Relaxed crystal structures

Cs2PdHg (Fm-3m), relaxed in r2SCAN:
{"group": "Fm-3m", "cell": {"a": 8.587}, "sites": [["Cs", "8c", 0.25, 0.25, 0.25], ["Pd", "4a", 0, 0, 0], ["Hg", "4b", 0.5, 0.5, 0.5]]}

Cs4Pd3Pt2 (P63/mmc), relaxed in r2SCAN:
{"group": "P6_3/mmc", "cell": {"a": 6.373, "c": 17.117}, "sites": [["Cs", "4e", 0, 0, 0.1453], ["Cs", "4f", "1/3", "2/3", 0.9364], ["Pt", "4f", "1/3", "2/3", 0.1634], ["Pd", "6h", 0.5288, 1.0576, 0.25]]}

ScVPd2Sn2 (I-42d), relaxed in r2SCAN:
{"group": "I-42d", "cell": {"a": 6.184, "c": 12.487}, "sites": [["Sc", "4a", 0, 0, 0], ["V", "4b", 0, 0, 0.5], ["Pd", "8d", 0.2716, 0.25, 0.125], ["Sn", "8c", 0, 0, 0.2458]]}

ScNbPd2Sn2 (I-42d), relaxed in r2SCAN:
{"group": "I-42d", "cell": {"a": 6.265, "c": 12.593}, "sites": [["Sc", "4a", 0, 0, 0], ["Nb", "4b", 0, 0, 0.5], ["Pd", "8d", 0.2644, 0.25, 0.125], ["Sn", "8c", 0, 0, 0.2468]]}
